Relaxed point defects in YGa2 (I41/amd)

Each is one defect in a periodic cell, named by the atoms that it adds and removes. Nearby atoms may have rearranged, and its site needn't be the most stable one. Unless it was free, the lattice is the bulk crystal's, which may come from another functional.

One Y vacancy (Ga36Y17), relaxed in r2SCAN:
53
Lattice="6.2209 6.2209 7.2769 6.2209 -6.2209 7.2769 24.8835 0 14.5539" pbc="T T T"
Ga 4.135 1.112 4.241
Ga 4.168 -3.111 4.328
Y 6.221 -0.974 5.364
Y 6.221 3.11 5.459
Ga 8.218 1.025 6.677
Ga 7.82 -3.111 6.797
Ga 8.476 -1.047 7.889
Ga 8.294 3.11 7.92
Y 10.364 -3.111 9.081
Y 10.38 1.049 9.097
Y 14.503 1.049 9.097
Y 10.38 5.171 9.097
Ga 12.441 -1.037 10.275
Ga 16.598 -0.856 10.306
Ga 12.441 3.11 10.304
Ga 14.527 -5.109 11.518
Ga 10.356 -1.113 11.518
Ga 14.527 -1.113 11.518
Ga 14.494 3.11 11.605
Y 12.441 0.973 12.641
Y 16.568 1.015 12.736
Y 20.757 1.015 12.736
Y 16.568 5.205 12.736
Y 16.525 -3.111 12.831
Ga 18.662 -1.058 13.867
Ga 18.662 3.11 13.93
Ga 14.439 -1.026 13.954
Ga 18.662 1.017 15.134
Ga 18.662 5.203 15.134
Ga 18.662 -3.111 15.167
Ga 22.809 -3.111 15.197
Ga 14.696 1.046 15.165
Ga 22.628 1.046 15.165
Y 20.723 -1.05 16.374
Y 24.883 -1.034 16.391
Y 20.739 3.11 16.358
Ga 22.79 -3.111 17.615
Ga 26.976 -3.111 17.615
Ga 22.819 0.855 17.583
Ga 26.947 0.855 17.583
Ga 18.662 1.036 17.552
Ga 24.883 1.51 18.675
Ga 24.883 4.71 18.675
Ga 24.883 -3.111 18.819
Y 26.978 -1.016 20.013
Y 27.02 3.11 20.107
Ga 24.883 1.057 21.144
Ga 29.106 1.025 21.231
Ga 29.106 5.195 21.231
Ga 29.504 -3.111 21.351
Ga 28.849 -1.047 22.442
Y 31.104 1.033 23.668
Ga 33.168 -0.856 24.86

One Ga vacancy (Ga35Y18), relaxed in r2SCAN:
53
Lattice="6.2209 6.2209 7.2769 6.2209 -6.2209 7.2769 24.8835 0 14.5539" pbc="T T T"
Ga 4.099 1.037 4.206
Ga 4.153 -3.077 4.257
Y 6.221 -1.026 5.443
Ga 8.26 1.037 6.641
Ga 8.269 -3.141 6.672
Ga 8.286 -1.041 7.886
Ga 8.286 3.115 7.886
Ga 8.35 -5.184 7.981
Y 10.365 -3.106 9.102
Y 10.377 1.037 9.071
Y 10.365 5.18 9.102
Ga 12.442 -1.012 10.277
Ga 16.591 -0.987 10.302
Ga 12.442 3.085 10.277
Ga 10.374 -1.07 11.534
Ga 14.509 -1.07 11.534
Ga 14.509 3.144 11.534
Y 12.442 -3.121 12.72
Y 16.557 -3.122 12.744
Y 12.442 1.037 12.726
Y 16.594 1.037 12.736
Y 20.731 1.037 12.736
Y 16.557 5.196 12.744
Ga 14.489 -1.007 13.949
Ga 22.836 -1.007 13.949
Ga 18.663 -1.048 13.95
Ga 18.663 3.121 13.95
Ga 18.663 -3.171 15.123
Ga 18.663 5.245 15.123
Ga 22.819 -3.106 15.163
Ga 18.663 1.037 15.17
Ga 22.754 1.037 15.258
Y 20.728 -5.184 16.348
Y 20.739 -1.041 16.379
Y 24.883 -1.044 16.362
Y 20.739 3.115 16.379
Ga 22.812 -3.16 17.579
Ga 18.663 1.037 17.577
Ga 23.011 1.037 17.708
Ga 26.756 1.037 17.708
Ga 24.883 -3.048 18.82
Ga 20.784 1.037 18.76
Ga 24.883 5.121 18.82
Y 26.989 -1.025 20.021
Y 26.989 3.099 20.021
Ga 24.883 1.037 20.959
Ga 29.057 -3.141 21.226
Ga 29.066 1.037 21.195
Ga 29.04 -1.041 22.44
Y 31.104 -3.104 23.639
Y 31.104 1.037 23.647
Ga 33.175 -0.987 24.856
Ga 33.175 3.061 24.856
